Relaxed structures: Pm-3m Mg3NF3(100) on P63/mmc InSe(0001)

5 cells of Mg3NF3(100) on 6 of InSe(0001), with [010] along [11-20]; the film is strained by +0.1% and −3.7% in the plane and +1.2% along its normal. The learned potential PET-MAD placed the film on the substrate, for up to three pairs of terminations. DFT then relaxed up to 6 Å on each side of the interface, with the rest of the substrate held and the rest of the film rigid, and the same atoms of each slab alone.

The strained slab of Pm-3m Mg3NF3(100) alone (75 F, 75 Mg and 25 N atoms), relaxed in r2SCAN+rVV10:
175
Lattice="4.0256 0 0 0 20.9178 0 0 0 33.6" pbc="T T F"
F 2.102 1.616 7.127
F 2.102 5.8 7.127
F 2.102 9.983 7.127
F 2.102 14.167 7.127
F 2.102 18.351 7.128
Mg 2.102 3.708 7.332
Mg 2.102 7.892 7.332
Mg 2.102 12.075 7.332
Mg 2.102 16.259 7.332
Mg 2.102 20.442 7.332
Mg 0.089 1.616 7.426
N 0.089 3.708 7.431
Mg 0.089 5.8 7.426
N 0.089 7.892 7.431
Mg 0.089 9.983 7.426
N 0.089 12.075 7.431
Mg 0.089 14.167 7.426
N 0.089 16.259 7.431
Mg 0.089 18.351 7.426
N 0.089 20.442 7.431
F 0.089 1.617 9.531
Mg 0.09 3.708 9.534
F 2.103 3.708 9.536
F 0.089 5.8 9.53
Mg 0.09 7.892 9.534
F 2.103 7.892 9.536
F 0.089 9.984 9.53
Mg 0.09 12.075 9.534
F 2.103 12.075 9.536
F 0.089 14.167 9.53
Mg 0.09 16.259 9.534
F 2.103 16.259 9.536
F 0.089 18.351 9.531
Mg 0.09 20.443 9.534
F 2.103 20.442 9.536
Mg 0.09 1.617 11.663
F 2.103 1.617 11.657
N 0.09 3.709 11.66
Mg 2.103 3.709 11.652
Mg 0.09 5.8 11.663
F 2.103 5.8 11.657
N 0.09 7.892 11.66
Mg 2.103 7.892 11.652
Mg 0.09 9.984 11.663
F 2.103 9.984 11.657
N 0.09 12.076 11.66
Mg 2.103 12.076 11.652
Mg 0.09 14.168 11.663
F 2.103 14.168 11.657
N 0.09 16.259 11.66
Mg 2.103 16.259 11.652
Mg 0.09 18.351 11.663
F 2.103 18.351 11.657
N 0.09 20.443 11.66
Mg 2.103 20.443 11.652
F 0.091 1.617 13.781
Mg 0.091 3.709 13.781
F 2.103 3.709 13.781
F 0.091 5.801 13.781
Mg 0.091 7.893 13.781
F 2.103 7.893 13.781
F 0.091 9.984 13.781
Mg 0.091 12.076 13.781
F 2.103 12.076 13.781
F 0.091 14.168 13.781
Mg 0.091 16.26 13.781
F 2.103 16.26 13.781
F 0.091 18.351 13.781
Mg 0.091 20.443 13.781
F 2.103 20.443 13.781
Mg 0.091 1.617 15.897
F 2.103 1.617 15.897
N 0.091 3.709 15.897
Mg 2.103 3.709 15.897
Mg 0.091 5.801 15.897
F 2.103 5.801 15.897
N 0.091 7.893 15.897
Mg 2.103 7.893 15.897
Mg 0.091 9.984 15.897
F 2.103 9.984 15.897
N 0.091 12.076 15.897
Mg 2.103 12.076 15.897
Mg 0.091 14.168 15.897
F 2.103 14.168 15.897
N 0.091 16.26 15.897
Mg 2.103 16.26 15.897
Mg 0.091 18.351 15.897
F 2.103 18.351 15.897
N 0.091 20.443 15.897
Mg 2.103 20.443 15.897
F 0.091 1.617 18.013
Mg 0.091 3.709 18.013
F 2.103 3.709 18.013
F 0.091 5.801 18.013
Mg 0.091 7.893 18.013
F 2.103 7.893 18.013
F 0.091 9.984 18.013
Mg 0.091 12.076 18.013
F 2.103 12.076 18.013
F 0.091 14.168 18.013
Mg 0.091 16.26 18.013
F 2.103 16.26 18.013
F 0.091 18.351 18.013
Mg 0.091 20.443 18.013
F 2.103 20.443 18.013
Mg 0.091 1.617 20.129
F 2.103 1.617 20.129
N 0.091 3.709 20.129
Mg 2.103 3.709 20.129
Mg 0.091 5.801 20.129
F 2.103 5.801 20.129
N 0.091 7.893 20.129
Mg 2.103 7.893 20.129
Mg 0.091 9.984 20.129
F 2.103 9.984 20.129
N 0.091 12.076 20.129
Mg 2.103 12.076 20.129
Mg 0.091 14.168 20.129
F 2.103 14.168 20.129
N 0.091 16.26 20.129
Mg 2.103 16.26 20.129
Mg 0.091 18.351 20.129
F 2.103 18.351 20.129
N 0.091 20.443 20.129
Mg 2.103 20.443 20.129
F 0.087 1.616 22.242
Mg 0.089 3.708 22.245
F 2.102 3.708 22.245
F 0.087 5.8 22.242
Mg 0.089 7.891 22.245
F 2.102 7.891 22.245
F 0.087 9.983 22.242
Mg 0.089 12.075 22.245
F 2.102 12.075 22.245
F 0.087 14.167 22.242
Mg 0.089 16.258 22.245
F 2.102 16.258 22.245
F 0.087 18.351 22.242
Mg 0.089 20.442 22.245
F 2.102 20.442 22.245
F 2.1 1.615 24.34
F 2.1 5.798 24.34
F 2.1 9.982 24.34
F 2.1 14.166 24.34
F 2.1 18.349 24.34
Mg 0.087 1.615 24.381
N 0.087 3.706 24.355
Mg 2.1 3.705 24.381
Mg 0.087 5.798 24.381
N 0.087 7.89 24.355
Mg 2.1 7.889 24.381
Mg 0.087 9.982 24.381
N 0.087 12.073 24.355
Mg 2.1 12.073 24.381
Mg 0.087 14.165 24.381
N 0.087 16.257 24.355
Mg 2.1 16.256 24.381
Mg 0.087 18.349 24.381
N 0.087 20.44 24.355
Mg 2.1 20.44 24.381
Mg 0.087 3.705 26.427
Mg 0.087 7.889 26.427
Mg 0.087 12.073 26.427
Mg 0.087 16.256 26.427
Mg 0.087 20.44 26.427
F 0.085 1.615 26.47
F 2.099 3.705 26.527
F 0.085 5.798 26.47
F 2.099 7.889 26.527
F 0.085 9.982 26.47
F 2.099 12.072 26.527
F 0.085 14.166 26.47
F 2.099 16.256 26.527
F 0.085 18.349 26.47
F 2.099 20.44 26.527

The interface (75 F, 36 In, 75 Mg, 25 N and 36 Se atoms), relaxed in r2SCAN+rVV10:
247
Lattice="4.0256 0 0 0 20.9178 0 0 0 57.6" pbc="T T F"
Se 0.006 2.33 6.505
Se 2.019 5.816 6.505
Se 0.006 9.303 6.505
Se 2.019 12.789 6.505
Se 0.006 16.275 6.505
Se 2.019 19.762 6.505
In 2.019 1.17 7.775
In 0.006 4.656 7.775
In 2.019 8.142 7.775
In 0.006 11.629 7.775
In 2.019 15.115 7.775
In 0.006 18.601 7.775
In 2.013 1.162 10.572
In 0 4.648 10.572
In 2.013 8.135 10.572
In 0 11.621 10.572
In 2.013 15.107 10.572
In 0 18.594 10.572
Se 0 2.324 11.84
Se 2.013 5.811 11.84
Se 0 9.297 11.84
Se 2.013 12.783 11.84
Se 0 16.269 11.84
Se 2.013 19.756 11.84
Se 2.013 1.162 14.969
Se 0 4.648 14.969
Se 2.013 8.135 14.969
Se 0 11.621 14.969
Se 2.013 15.107 14.969
Se 0 18.594 14.969
In 0 2.324 16.237
In 2.013 5.811 16.237
In 0 9.297 16.237
In 2.013 12.783 16.237
In 0 16.269 16.237
In 2.013 19.756 16.237
In 0 2.324 19.028
In 2.013 5.811 19.028
In 0 9.297 19.028
In 2.013 12.783 19.028
In 0 16.269 19.028
In 2.013 19.756 19.028
Se 2.013 1.162 20.295
Se 0 4.648 20.295
Se 2.013 8.135 20.295
Se 0 11.621 20.295
Se 2.013 15.107 20.295
Se 0 18.594 20.295
Se 0 2.324 23.424
Se 2.013 5.811 23.424
Se 0 9.297 23.424
Se 2.013 12.783 23.424
Se 0 16.269 23.424
Se 2.013 19.756 23.424
In 2.007 1.164 24.691
In 0.004 4.653 24.69
In 2.012 8.141 24.689
In 4.025 11.624 24.685
In 2.011 15.104 24.686
In 0.005 18.588 24.685
In 1.991 1.156 27.487
In 0.011 4.676 27.479
In 2.028 8.169 27.47
In 4.013 11.64 27.46
In 2.003 15.075 27.463
In 0.03 18.561 27.471
Se 3.983 2.339 28.735
Se 2.041 5.84 28.737
Se 0.011 9.321 28.734
Se 1.995 12.771 28.748
Se 4.016 16.235 28.731
Se 2.056 19.739 28.729
F 1.172 10.911 31.625
F 1.19 15.098 31.633
F 3.182 0.453 31.692
F 1.203 2.554 31.667
F 3.198 4.643 31.694
F 1.144 6.754 31.667
F 3.151 8.814 31.726
F 3.213 13.01 31.705
F 3.163 17.211 31.712
F 1.134 19.274 31.69
Mg 3.21 2.547 31.755
Mg 3.161 6.727 31.776
Mg 3.184 10.909 31.767
Mg 3.2 15.115 31.76
Mg 3.152 19.293 31.777
F 1.169 0.46 33.841
Mg 3.182 0.461 33.815
N 3.192 2.55 33.828
Mg 1.179 2.55 33.812
F 1.171 4.643 33.838
Mg 3.184 4.638 33.812
Mg 1.161 6.733 33.824
N 3.174 6.73 33.838
F 1.164 8.827 33.85
Mg 3.176 8.822 33.82
Mg 1.17 10.917 33.819
N 3.183 10.918 33.828
F 1.175 13.009 33.836
Mg 3.188 13.012 33.804
Mg 1.176 15.103 33.815
N 3.189 15.104 33.825
F 1.166 17.192 33.846
Mg 3.179 17.198 33.817
Mg 1.158 19.287 33.826
N 3.171 19.289 33.842
F 3.182 0.461 35.948
F 1.174 2.552 35.943
Mg 3.187 2.55 35.947
F 3.183 4.641 35.946
F 1.165 6.734 35.946
F 3.18 8.828 35.945
F 1.17 10.92 35.941
Mg 3.183 10.92 35.948
F 3.185 13.01 35.941
F 1.173 15.099 35.94
Mg 3.186 15.101 35.947
F 3.181 17.191 35.946
F 1.164 19.285 35.949
Mg 3.178 6.73 35.951
Mg 3.176 19.288 35.952
F 1.169 0.459 38.068
Mg 3.182 0.459 38.068
Mg 1.169 2.551 38.068
N 3.182 2.551 38.068
F 1.169 4.643 38.068
Mg 3.182 4.643 38.068
Mg 1.169 6.734 38.068
N 3.182 6.734 38.068
F 1.169 8.826 38.068
Mg 3.182 8.826 38.068
Mg 1.169 10.918 38.068
N 3.182 10.918 38.068
F 1.169 13.01 38.068
Mg 3.182 13.01 38.068
Mg 1.169 15.101 38.068
N 3.182 15.101 38.068
F 1.169 17.193 38.068
Mg 3.182 17.193 38.068
Mg 1.169 19.285 38.068
N 3.182 19.285 38.068
F 3.182 0.459 40.184
F 1.169 2.551 40.184
Mg 3.182 2.551 40.184
F 3.182 4.643 40.184
F 1.169 6.734 40.184
Mg 3.182 6.734 40.184
F 3.182 8.826 40.184
F 1.169 10.918 40.184
Mg 3.182 10.918 40.184
F 3.182 13.01 40.184
F 1.169 15.101 40.184
Mg 3.182 15.101 40.184
F 3.182 17.193 40.184
F 1.169 19.285 40.184
Mg 3.182 19.285 40.184
F 1.169 0.459 42.299
Mg 3.182 0.459 42.299
Mg 1.169 2.551 42.299
N 3.182 2.551 42.299
F 1.169 4.643 42.299
Mg 3.182 4.643 42.299
Mg 1.169 6.734 42.299
N 3.182 6.734 42.299
F 1.169 8.826 42.299
Mg 3.182 8.826 42.299
Mg 1.169 10.918 42.299
N 3.182 10.918 42.299
F 1.169 13.01 42.299
Mg 3.182 13.01 42.299
Mg 1.169 15.101 42.299
N 3.182 15.101 42.299
F 1.169 17.193 42.299
Mg 3.182 17.193 42.299
Mg 1.169 19.285 42.299
N 3.182 19.285 42.299
F 3.182 0.459 44.415
F 1.169 2.551 44.415
Mg 3.182 2.551 44.415
F 3.182 4.643 44.415
F 1.169 6.734 44.415
Mg 3.182 6.734 44.415
F 3.182 8.826 44.415
F 1.169 10.918 44.415
Mg 3.182 10.918 44.415
F 3.182 13.01 44.415
F 1.169 15.101 44.415
Mg 3.182 15.101 44.415
F 3.182 17.193 44.415
F 1.169 19.285 44.415
Mg 3.182 19.285 44.415
F 1.169 0.458 46.525
Mg 3.182 0.458 46.533
Mg 1.169 2.549 46.544
N 3.183 2.549 46.53
F 1.169 4.642 46.525
Mg 3.182 4.641 46.533
Mg 1.169 6.733 46.544
N 3.183 6.733 46.53
F 1.169 8.825 46.525
Mg 3.182 8.825 46.533
Mg 1.169 10.916 46.544
N 3.183 10.916 46.53
F 1.169 13.009 46.525
Mg 3.182 13.008 46.533
Mg 1.169 15.1 46.544
N 3.183 15.1 46.53
F 1.169 17.193 46.525
Mg 3.182 17.192 46.533
Mg 1.169 19.284 46.544
N 3.183 19.283 46.53
F 1.168 2.547 48.647
F 1.168 6.73 48.647
F 1.168 10.914 48.647
F 1.168 15.097 48.647
F 1.168 19.281 48.647
F 3.18 0.457 48.656
Mg 3.181 2.548 48.662
F 3.18 4.64 48.656
Mg 3.181 6.731 48.662
F 3.18 8.824 48.656
Mg 3.181 10.915 48.662
F 3.18 13.007 48.656
Mg 3.181 15.098 48.662
F 3.18 17.191 48.656
Mg 3.181 19.282 48.662
Mg 3.177 0.455 50.774
N 3.179 2.547 50.762
Mg 3.177 4.639 50.774
N 3.179 6.731 50.762
Mg 3.177 8.822 50.774
N 3.179 10.915 50.762
Mg 3.177 13.006 50.774
N 3.179 15.098 50.762
Mg 3.177 17.19 50.774
N 3.179 19.282 50.762
Mg 1.166 2.547 50.895
Mg 1.166 6.731 50.895
Mg 1.166 10.915 50.895
Mg 1.166 15.098 50.895
Mg 1.166 19.282 50.895
F 1.164 0.455 51.127
F 1.164 4.638 51.127
F 1.164 8.822 51.127
F 1.164 13.005 51.127
F 1.164 17.189 51.127

The strained slab of Pm-3m Mg3NF3(100) alone (75 F, 75 Mg and 25 N atoms), relaxed in r2SCAN+rVV10:
175
Lattice="4.0256 0 0 0 20.9178 0 0 0 33.6" pbc="T T F"
F 1.171 2.55 7.044
F 1.171 6.734 7.044
F 1.171 10.917 7.044
F 1.171 15.1 7.044
F 1.171 19.284 7.044
F 3.184 0.458 7.104
F 3.184 4.642 7.104
F 3.184 8.825 7.104
F 3.184 13.009 7.104
F 3.184 17.192 7.104
Mg 3.184 2.55 7.177
Mg 3.184 6.733 7.177
Mg 3.184 10.917 7.178
Mg 3.184 15.1 7.178
Mg 3.184 19.284 7.177
F 1.172 0.458 9.248
Mg 3.184 0.458 9.217
Mg 1.172 2.55 9.221
N 3.185 2.55 9.235
F 1.172 4.642 9.248
Mg 3.184 4.642 9.217
Mg 1.172 6.734 9.222
N 3.185 6.734 9.235
F 1.172 8.825 9.248
Mg 3.184 8.825 9.216
Mg 1.172 10.917 9.222
N 3.185 10.917 9.235
F 1.172 13.009 9.248
Mg 3.184 13.009 9.217
Mg 1.172 15.101 9.222
N 3.185 15.101 9.235
F 1.172 17.193 9.248
Mg 3.184 17.192 9.216
Mg 1.172 19.284 9.222
N 3.185 19.284 9.235
F 3.185 0.459 11.346
F 1.173 2.551 11.345
F 3.185 4.643 11.346
F 1.173 6.734 11.345
F 3.185 8.826 11.346
F 1.172 10.918 11.345
F 3.185 13.01 11.346
F 1.172 15.101 11.345
F 3.185 17.193 11.346
F 1.172 19.285 11.345
Mg 3.185 2.551 11.352
Mg 3.185 6.734 11.352
Mg 3.185 10.918 11.352
Mg 3.185 15.102 11.352
Mg 3.185 19.285 11.352
F 1.173 0.46 13.469
Mg 3.186 0.46 13.469
Mg 1.173 2.551 13.469
N 3.186 2.551 13.469
F 1.173 4.643 13.469
Mg 3.186 4.643 13.469
Mg 1.173 6.735 13.469
N 3.186 6.735 13.469
F 1.173 8.827 13.469
Mg 3.186 8.827 13.469
Mg 1.173 10.919 13.469
N 3.186 10.919 13.469
F 1.173 13.01 13.469
Mg 3.186 13.01 13.469
Mg 1.173 15.102 13.469
N 3.186 15.102 13.469
F 1.173 17.194 13.469
Mg 3.186 17.194 13.469
Mg 1.173 19.286 13.469
N 3.186 19.286 13.469
F 3.186 0.46 15.585
F 1.173 2.551 15.585
Mg 3.186 2.551 15.585
F 3.186 4.643 15.585
F 1.173 6.735 15.585
Mg 3.186 6.735 15.585
F 3.186 8.827 15.585
F 1.173 10.919 15.585
Mg 3.186 10.919 15.585
F 3.186 13.01 15.585
F 1.173 15.102 15.585
Mg 3.186 15.102 15.585
F 3.186 17.194 15.585
F 1.173 19.286 15.585
Mg 3.186 19.286 15.585
F 1.173 0.46 17.701
Mg 3.186 0.46 17.701
Mg 1.173 2.551 17.701
N 3.186 2.551 17.701
F 1.173 4.643 17.701
Mg 3.186 4.643 17.701
Mg 1.173 6.735 17.701
N 3.186 6.735 17.701
F 1.173 8.827 17.701
Mg 3.186 8.827 17.701
Mg 1.173 10.919 17.701
N 3.186 10.919 17.701
F 1.173 13.01 17.701
Mg 3.186 13.01 17.701
Mg 1.173 15.102 17.701
N 3.186 15.102 17.701
F 1.173 17.194 17.701
Mg 3.186 17.194 17.701
Mg 1.173 19.286 17.701
N 3.186 19.286 17.701
F 3.186 0.46 19.817
F 1.173 2.551 19.817
Mg 3.186 2.551 19.817
F 3.186 4.643 19.817
F 1.173 6.735 19.817
Mg 3.186 6.735 19.817
F 3.186 8.827 19.817
F 1.173 10.919 19.817
Mg 3.186 10.919 19.817
F 3.186 13.01 19.817
F 1.173 15.102 19.817
Mg 3.186 15.102 19.817
F 3.186 17.194 19.817
F 1.173 19.286 19.817
Mg 3.186 19.286 19.817
F 1.173 0.459 21.926
Mg 3.186 0.458 21.934
N 3.187 2.55 21.932
Mg 1.173 2.55 21.945
F 1.173 4.643 21.926
Mg 3.186 4.642 21.934
Mg 1.173 6.734 21.945
N 3.187 6.733 21.932
F 1.173 8.826 21.926
Mg 3.186 8.825 21.934
Mg 1.173 10.917 21.945
N 3.187 10.917 21.932
F 1.173 13.01 21.926
Mg 3.186 13.009 21.934
Mg 1.173 15.101 21.945
N 3.187 15.101 21.932
F 1.173 17.193 21.926
Mg 3.186 17.193 21.934
Mg 1.173 19.284 21.945
N 3.187 19.284 21.932
F 1.172 2.547 24.048
F 1.172 6.731 24.048
F 1.172 10.915 24.048
F 1.172 15.098 24.048
F 1.172 19.282 24.048
F 3.184 0.458 24.057
Mg 3.185 2.549 24.063
F 3.184 4.641 24.057
Mg 3.185 6.732 24.063
F 3.184 8.825 24.057
Mg 3.185 10.916 24.063
F 3.184 13.008 24.057
Mg 3.185 15.099 24.063
F 3.184 17.192 24.057
Mg 3.185 19.283 24.063
Mg 3.181 0.456 26.175
N 3.183 2.548 26.163
Mg 3.181 4.64 26.175
N 3.183 6.732 26.163
Mg 3.181 8.823 26.175
N 3.183 10.915 26.163
Mg 3.181 13.007 26.175
N 3.183 15.099 26.163
Mg 3.181 17.19 26.175
N 3.183 19.282 26.163
Mg 1.17 2.548 26.297
Mg 1.17 6.732 26.297
Mg 1.17 10.915 26.297
Mg 1.17 15.099 26.297
Mg 1.17 19.282 26.297
F 1.168 0.456 26.529
F 1.168 4.639 26.529
F 1.168 8.823 26.529
F 1.168 13.006 26.529
F 1.168 17.19 26.529
